Relaxed crystal structures

PrBiO3 (R3c), relaxed in r2SCAN:
{"group": "R3c", "cell": {"a": 6.292, "c": 14.882}, "sites": [["Pr", "6a", 0, 0, 0], ["Bi", "6a", 0, 0, 0.2216], ["O", "18b", 0.0184, 0.2733, 0.1242]]}
